Relaxed crystal structures

Y2Ti2O7 (Fd-3m), relaxed in HSEsol:
{"group": "Fd-3m", "origin": 2, "cell": {"a": 9.993}, "sites": [["Y", "16c", 0, 0, 0], ["Ti", "16d", 0.5, 0.5, 0.5], ["O", "8a", 0.125, 0.125, 0.125], ["O", "48f", 0.4203, 0.125, 0.125]]}

Y2Pt2O7 (Fd-3m), relaxed in r2SCAN+rVV10:
{"group": "Fd-3m", "origin": 2, "cell": {"a": 10.158}, "sites": [["Y", "16c", 0, 0, 0], ["Pt", "16d", 0.5, 0.5, 0.5], ["O", "8a", 0.125, 0.125, 0.125], ["O", "48f", 0.41, 0.125, 0.125]]}

Tl2Pt2O7 (Fd-3m), relaxed in r2SCAN+rVV10:
{"group": "Fd-3m", "origin": 2, "cell": {"a": 10.155}, "sites": [["Tl", "16c", 0, 0, 0], ["Pt", "16d", 0.5, 0.5, 0.5], ["O", "8a", 0.125, 0.125, 0.125], ["O", "48f", 0.4149, 0.125, 0.125]]}

Y2Ge2O7 (Fd-3m), relaxed in r2SCAN+rVV10:
{"group": "Fd-3m", "origin": 2, "cell": {"a": 9.893}, "sites": [["Y", "16c", 0, 0, 0], ["Ge", "16d", 0.5, 0.5, 0.5], ["O", "8a", 0.125, 0.125, 0.125], ["O", "48f", 0.4235, 0.125, 0.125]]}

Sc2Ge2O7 (Fd-3m), relaxed in PBE0:
{"group": "Fd-3m", "origin": 2, "cell": {"a": 9.59}, "sites": [["Sc", "16c", 0, 0, 0], ["Ge", "16d", 0.5, 0.5, 0.5], ["O", "8a", 0.125, 0.125, 0.125], ["O", "48f", 0.418, 0.125, 0.125]]}
